Relaxed structures from a DFT study of a Si dangling bond (backed by three Si, a model of the Pb1 centre) near the interface of SiO2 on Si(001)

They can include metastable forms and reference structures, such as a clean host or a free molecule. Learned potentials proposed many of the starting structures, and made any amorphous part.

A reaction's end (H8O87Si166), relaxed in HSE06:
261
Lattice="12.1738 0 0 0 12.1738 0 -0.3008 0.1299 29.8115" pbc="T T T"
O 0.926 8.314 0.038
O 5.97 6.093 0.141
Si 9.42 11.293 0.146
O 3.825 1.369 0.27
Si 2.419 8.939 0.413
H 4.799 9.812 0.519
O 10.465 10.13 0.523
Si 2.269 0.923 0.575
Si 5.306 1.906 0.733
Si 4.481 5.564 0.655
Si 7.455 6.638 0.704
Si 11.699 7.675 0.68
Si 7.156 10.636 0.659
Si 11.912 3.916 0.777
Si 9.565 3.308 0.934
O 9.933 0.355 1.035
H 4.712 9.686 1.254
Si 2.307 10.98 1.709
Si 3.499 7.339 1.845
Si 7.211 8.622 1.947
Si 6.13 0.096 1.999
Si 1.123 2.438 1.983
Si 12.093 5.872 2.027
Si 10.912 9.443 1.965
Si 4.827 3.741 2.078
Si 8.413 4.987 2.067
Si 9.678 1.42 2.254
Si 0.516 10.424 3.201
Si 4.162 11.573 3.18
Si 2.929 3.15 3.335
Si 1.761 6.643 3.289
Si 5.329 8.007 3.255
Si 6.641 4.293 3.429
Si 10.242 5.564 3.423
Si 9.038 9.108 3.356
Si 7.829 0.706 3.479
Si 11.593 1.798 3.486
Si 3.544 1.232 4.588
Si 1.128 8.555 4.569
Si 4.75 9.805 4.643
Si 10.877 3.69 4.723
Si 2.367 4.922 4.745
Si 5.992 6.186 4.661
Si 8.447 10.97 4.701
Si 7.211 2.5 4.816
Si 9.651 7.358 4.785
Si 12.124 12.117 4.752
Si 1.779 0.619 6.04
Si 5.334 1.843 6.037
Si 11.524 7.98 6.04
Si 2.933 9.16 5.992
Si 6.591 10.375 6.026
Si 9.067 3.086 6.105
Si 0.524 4.314 6.068
Si 4.203 5.536 6.057
Si 7.799 6.745 6.077
Si 10.262 11.564 6.075
Si 9.666 1.237 7.416
Si 1.14 2.462 7.386
Si 4.777 3.683 7.395
Si 8.429 4.916 7.431
Si -0.073 6.144 7.407
Si 3.567 7.36 7.394
Si 7.202 8.568 7.423
Si 10.88 9.762 7.438
Si 2.358 10.972 7.394
Si 5.984 12.201 7.391
Si 7.819 0.643 8.744
Si 2.956 3.084 8.749
Si 11.491 1.865 8.756
Si 6.599 4.279 8.768
Si 10.271 5.531 8.761
Si 1.752 6.733 8.759
Si 5.387 7.945 8.779
Si 9.04 9.15 8.783
Si 0.532 10.401 8.77
Si 4.171 11.58 8.757
Si -0.078 0.06 10.124
Si 3.559 1.251 10.098
Si 7.229 2.464 10.119
Si 10.894 3.7 10.114
Si 2.37 4.904 10.117
Si 5.984 6.098 10.139
Si 9.634 7.311 10.144
Si 1.121 8.554 10.1
Si 4.782 9.772 10.123
Si 8.432 11.003 10.107
Si 5.388 1.85 11.448
Si 2.945 9.143 11.445
Si 1.742 0.667 11.485
Si 9.058 3.107 11.469
Si 0.565 4.28 11.475
Si 4.166 5.499 11.522
Si 7.812 6.68 11.512
Si 11.476 7.932 11.46
Si 6.607 10.401 11.464
Si 10.255 11.632 11.458
Si 9.675 1.302 12.821
Si 4.801 3.641 12.848
Si -0.038 6.105 12.807
Si 7.184 8.553 12.784
Si 10.828 9.772 12.766
Si 2.327 10.966 12.766
Si 5.994 12.228 12.827
Si 1.183 2.487 12.893
Si 8.44 4.865 12.919
Si 3.527 7.351 12.851
Si 8.985 9.203 14.111
Si 0.497 10.326 14.085
Si 4.137 11.557 14.122
Si 7.824 0.752 14.159
Si 11.492 1.903 14.209
Si 10.352 5.511 14.18
Si 1.733 6.699 14.243
Si 5.369 7.982 14.157
Si 3.047 3.014 14.285
Si 6.571 4.225 14.277
Si 9.717 7.405 15.419
Si 8.368 11.069 15.429
Si -0.103 12.153 15.413
Si 5.97 6.166 15.479
Si 4.769 9.788 15.535
Si 3.587 1.1 15.619
Si 10.919 3.713 15.63
Si 2.499 4.896 15.594
Si 1.05 8.547 15.551
Si 7.141 2.393 15.745
Si 7.939 6.596 16.632
Si 10.279 11.433 16.715
Si 1.775 0.099 16.797
Si 2.832 9.353 16.809
Si 6.435 10.929 16.761
Si 8.881 3.56 16.877
Si 0.68 4.319 16.919
Si 11.248 8.458 16.872
Si 5.53 1.041 16.993
Si 4.303 5.572 17.004
O 8.288 5.071 17.108
O 10.734 9.952 17.24
O 2.324 10.819 17.31
O 0.395 5.769 17.599
H 4.791 4.346 17.702
H 10.037 0.139 17.888
O 7.844 7.634 17.886
O 3.079 8.419 18.146
O 1.269 0.761 18.194
O 1.053 3.34 18.171
O 6.872 10.158 18.156
O 9.21 3.114 18.418
O 11.341 7.836 18.378
Si 4.148 7.296 18.643
Si 11.702 6.341 18.831
Si 7.026 8.678 18.795
Si 1.588 2.089 19.035
O 10.364 5.466 18.98
O 5.542 8.066 18.95
Si 4.602 1.33 19.204
O 3.198 2.184 19.234
Si 9.662 4.15 19.587
O 4.307 12.016 19.815
O 3.726 6.713 20.123
O 5.628 2.106 20.189
O 0.404 6.325 20.166
O 7.833 8.82 20.183
O 0.784 1.979 20.435
O 8.408 4.643 20.448
O 10.756 3.403 20.472
H 2.123 11.005 20.626
O 6.08 5.727 20.803
O 10.589 0.863 21.116
O 8.001 1.455 21.089
H 2.401 7.942 21.079
O 8.719 11.136 21.117
Si 3.459 11.39 21.073
Si 11.531 2.189 21.163
Si 4.708 6.354 21.383
Si 6.551 2.015 21.511
Si 7.27 4.918 21.532
Si 8.122 9.689 21.513
Si 9.117 0.427 21.642
Si 0.534 6.932 21.651
O 1.707 8.033 21.736
O 4.213 10.101 21.691
O 6.723 3.507 22.104
O 11.319 7.631 22.058
O 3.357 0.347 22.228
O 5.049 7.696 22.2
O 4.009 5.232 22.306
O 6.727 9.802 22.305
O 9.198 9.018 22.491
O 5.866 1.074 22.646
O 0.79 5.664 22.62
Si 5.239 9.252 22.587
O 11.759 2.641 22.697
O 7.768 5.811 22.787
Si 4.345 1.137 23.224
O 3.908 2.684 23.178
O 9.971 4.572 23.21
Si 10.384 8.226 23.212
O 9.057 0.507 23.258
Si 3.885 4.234 23.572
Si 11 3.499 23.837
Si 8.953 5.639 23.872
O 9.721 7.037 24.097
Si 1.08 5.292 24.154
O 11.274 9.145 24.211
O 4.997 9.422 24.187
O 2.467 4.506 24.276
O 11.332 0.252 24.459
Si 9.873 0.921 24.577
O 4.259 0.465 24.702
O 10.096 2.51 24.736
O -0.077 4.298 24.71
O 5.051 4.524 24.662
O 1.124 6.651 25.006
O 1.715 12.013 24.966
O 4.816 7.055 25.148
O 8.411 5.104 25.288
Si 5.431 8.512 25.458
O 7.057 8.527 25.622
Si 0.242 12.162 25.611
Si 11.195 9.374 25.82
Si 3.097 12.285 25.775
O 9.104 0.406 25.88
Si 4.954 5.614 25.854
O 9.604 9.425 26.1
O -0.23 10.746 26.278
Si 1.131 7.367 26.448
O 2.273 8.512 26.441
O 0.333 1.302 26.593
O 11.881 8.133 26.616
Si 8.101 9.255 26.626
O 6.291 5.738 26.738
O 3.297 11.003 26.729
O 2.922 1.393 26.754
Si 7.757 5.07 26.757
O 3.695 5.225 26.765
O 4.802 8.988 26.875
O 7.502 10.755 26.874
O 7.457 3.559 27.217
Si 3.295 9.474 27.243
Si 8.35 12.111 27.201
Si 1.572 1.927 27.481
O 1.761 3.549 27.628
O 1.409 6.207 27.562
O 7.341 1.052 27.753
Si 2.493 5.005 27.81
O 8.725 5.876 27.778
O 8.179 8.464 28.026
H 6.329 10.603 28.25
Si 7.303 2.517 28.431
O 9.384 11.751 28.384
Si 8.724 7.146 28.815
O 2.909 9.347 28.806
O 1.29 1.227 28.913
O 5.917 10.696 29.118
H -0.161 4.289 29.181
O 5.909 2.56 29.265
O 3.17 5.176 29.272
O 8.564 2.823 29.384
O 10.24 7.419 29.368
